Relaxed surfaces of CoZnSb2 (P-3m1)

Miller indices refer to the conventional cell with roughly a = 4.1 Å, c = 5.2 Å. A slab's termination, or an adsorbate's site, needn't be the most stable one. Unless it was free, the lattice is the bulk crystal's, which may come from another functional.

A (10-10) slab (4 Co, 8 Sb and 4 Zn atoms), relaxed in r2SCAN:
16
Lattice="4.1595 0 0 0 5.0973 0 0 0 27.4881" pbc="T T F"
Sb 0 4.232 7.264
Zn 2.08 2.48 8.276
Co 2.08 5.024 8.45
Sb 0 1.035 9.53
Sb 2.08 4.026 10.784
Zn 0 2.539 11.979
Co 0 5.072 11.957
Sb 2.08 1.028 13.119
Sb 0 4.069 14.369
Co 2.08 0.026 15.531
Zn 2.08 2.559 15.509
Sb 0 1.071 16.704
Sb 2.08 4.062 17.958
Co 0 0.073 19.038
Zn 0 2.617 19.212
Sb 2.08 0.865 20.224

A (0001) slab (6 Co, 12 Sb and 6 Zn atoms), relaxed in r2SCAN:
24
Lattice="4.1595 0 0 0 7.2044 0 0 0 29.572" pbc="T T F"
Zn 0 7.106 7.429
Sb 2.08 1.294 8.505
Sb 0 4.674 8.509
Co 2.08 3.608 9.703
Co 0 0.014 9.812
Sb 2.08 6.008 10.574
Sb 0 2.403 10.713
Zn 2.08 3.618 12.223
Zn 0 7.187 12.269
Sb 0 4.803 13.742
Sb 2.08 1.2 13.754
Co 2.08 3.604 14.769
Co 0 7.202 14.803
Sb 0 2.403 15.818
Sb 2.08 6.004 15.83
Zn 2.08 3.62 17.303
Zn 0 7.188 17.349
Sb 2.08 1.199 18.859
Sb 0 4.799 18.998
Co 2.08 3.588 19.76
Co 0 7.198 19.869
Sb 0 2.308 21.067
Sb 2.08 6.133 21.063
Zn 2.08 3.7 22.143

A (01-12) slab (7 Co, 14 Sb and 7 Zn atoms), relaxed in r2SCAN:
28
Lattice="4.1595 0 0 0 8.8253 0 0 0 27.0605" pbc="T T F"
Sb 2.08 1.702 7.015
Sb 2.08 7.368 7.189
Co 0 0.048 7.424
Zn 2.08 4.595 7.484
Sb 0 4.535 9.249
Zn 0 7.326 9.286
Co 2.08 2.947 9.433
Sb 0 1.434 9.458
Sb 2.08 7.466 11.275
Co 0 5.911 11.445
Zn 2.08 1.461 11.454
Sb 2.08 4.315 11.628
Sb 0 1.567 13.377
Zn 0 4.409 13.53
Co 2.08 8.822 13.53
Sb 0 7.251 13.683
Sb 2.08 4.503 15.432
Co 0 2.907 15.615
Zn 2.08 7.357 15.606
Sb 2.08 1.352 15.785
Co 2.08 5.871 17.627
Sb 0 7.385 17.603
Zn 0 1.492 17.775
Sb 0 4.283 17.811
Zn 2.08 4.224 19.577
Co 0 8.77 19.636
Sb 2.08 1.45 19.872
Sb 2.08 7.116 20.046

A (01-11) slab (10 Co, 20 Sb and 10 Zn atoms), relaxed in r2SCAN:
40
Lattice="6.5791 0 0 2.6297 7.8924 0 0 0 28.9889" pbc="T T F"
Zn 4.867 7.145 7.839
Sb 7.368 6.328 7.996
Sb 6.015 2.368 8.182
Co 2.692 7.855 8.748
Co 7.837 3.99 8.84
Sb 2.199 1.641 8.947
Sb 3.442 5.236 8.957
Zn 4.614 0.631 10.007
Zn 5.891 4.633 10.043
Sb 3.229 7.694 11.16
Sb 1.844 3.768 11.279
Co 2.648 1.31 11.557
Co 3.958 5.257 11.567
Sb 4.756 2.794 11.926
Sb 6.084 6.748 11.922
Zn 7.222 1.941 13.027
Zn 1.99 5.944 13.044
Sb 3.147 1.143 14.1
Sb 4.468 5.09 14.118
Co 5.259 2.624 14.498
Co 6.575 6.586 14.491
Sb 6.057 0.175 14.889
Sb 7.366 4.12 14.871
Zn 3.264 3.266 15.945
Zn 4.612 7.269 15.962
Sb 5.75 2.462 17.067
Sb 7.078 6.416 17.063
Co 6.556 0.007 17.432
Co 7.875 3.953 17.422
Sb 3.411 5.442 17.71
Sb 2.025 1.515 17.829
Zn 5.943 4.576 18.946
Zn 4.59 0.687 18.982
Sb 1.812 3.974 20.032
Sb 3.055 7.568 20.042
Co 3.997 5.22 20.149
Co 2.563 1.355 20.241
Sb 5.819 6.842 20.807
Sb 4.465 2.882 20.992
Zn 6.967 2.065 21.15

A (02-21) slab (14 Co, 28 Sb and 14 Zn atoms), relaxed in r2SCAN:
56
Lattice="8.3189 0 0 -2.0797 10.8124 0 0 0 26.1675" pbc="T T F"
Sb -0.042 9.612 7.276
Sb 4.201 9.6 7.302
Zn 0 2.431 7.914
Co 2.079 10.516 8.223
Co 6.239 10.775 8.191
Sb 2.287 1.371 8.706
Sb 6.034 1.368 8.714
Sb 0.001 4.963 8.696
Sb 4.157 4.874 8.846
Zn 2.053 8.189 8.752
Zn 6.261 8.331 8.832
Co 2.06 5.983 9.798
Co 6.262 5.996 9.793
Zn 6.251 3.617 10.446
Sb 4.165 7.365 10.447
Zn 2.068 3.613 10.454
Sb -0.003 7.409 10.525
Sb 6.243 10.705 10.647
Sb 2.074 10.586 10.729
Co 2.086 1.226 11.388
Co 6.233 1.217 11.393
Sb -0.003 2.593 12.15
Sb 4.163 2.572 12.153
Zn 4.191 9.614 12.248
Sb 2.075 5.837 12.344
Sb 6.245 5.843 12.328
Zn -0.032 9.633 12.277
Co -0.005 7.211 13.109
Co 4.165 7.202 13.058
Sb 2.084 8.575 13.824
Sb 6.234 8.57 13.839
Zn -0.031 4.799 13.919
Zn 4.191 4.78 13.89
Sb 2.076 1.028 14.014
Sb 6.242 1.008 14.017
Co 0.006 2.383 14.775
Co 4.153 2.375 14.78
Sb 2.085 3.827 15.438
Sb 6.236 3.708 15.52
Sb 4.163 7.004 15.642
Sb -0.006 7.048 15.72
Zn 2.091 10.799 15.713
Zn 6.227 10.796 15.721
Co 2.1 8.43 16.369
Co 6.216 8.416 16.375
Zn 6.217 6.082 17.335
Sb 0.002 9.539 17.321
Zn 2.107 6.224 17.415
Sb 0.205 2.233 17.454
Sb 3.952 2.229 17.461
Sb 4.158 9.449 17.471
Co 2.08 3.896 17.945
Co 6.239 3.638 17.977
Zn 6.239 1.169 18.253
Sb -0.042 4.812 18.865
Sb 4.201 4.801 18.892

A (11-20) slab (7 Co, 14 Sb and 7 Zn atoms), relaxed in r2SCAN:
28
Lattice="5.0973 0 0 0 7.2044 0 0 0 26.7584" pbc="T T F"
Sb 0.869 1.275 7.049
Sb 4.228 5.929 7.049
Zn 2.549 3.602 7.311
Co 0 3.602 7.412
Zn 2.549 0 8.887
Co 0 0 9.268
Sb 4.076 2.335 9.285
Sb 1.021 4.869 9.285
Sb 1.075 1.18 11.29
Co 0 3.602 11.314
Zn 2.549 3.602 11.336
Sb 4.022 6.024 11.29
Co 0 0 13.379
Zn 2.549 0 13.379
Sb 4.097 2.385 13.379
Sb 1 4.819 13.379
Co 0 3.602 15.445
Zn 2.549 3.602 15.422
Sb 1.075 1.18 15.468
Sb 4.022 6.024 15.468
Co 0 0 17.49
Sb 4.076 2.335 17.474
Sb 1.021 4.869 17.474
Zn 2.549 0 17.872
Co 0 3.602 19.346
Zn 2.549 3.602 19.447
Sb 0.869 1.275 19.71
Sb 4.228 5.929 19.71
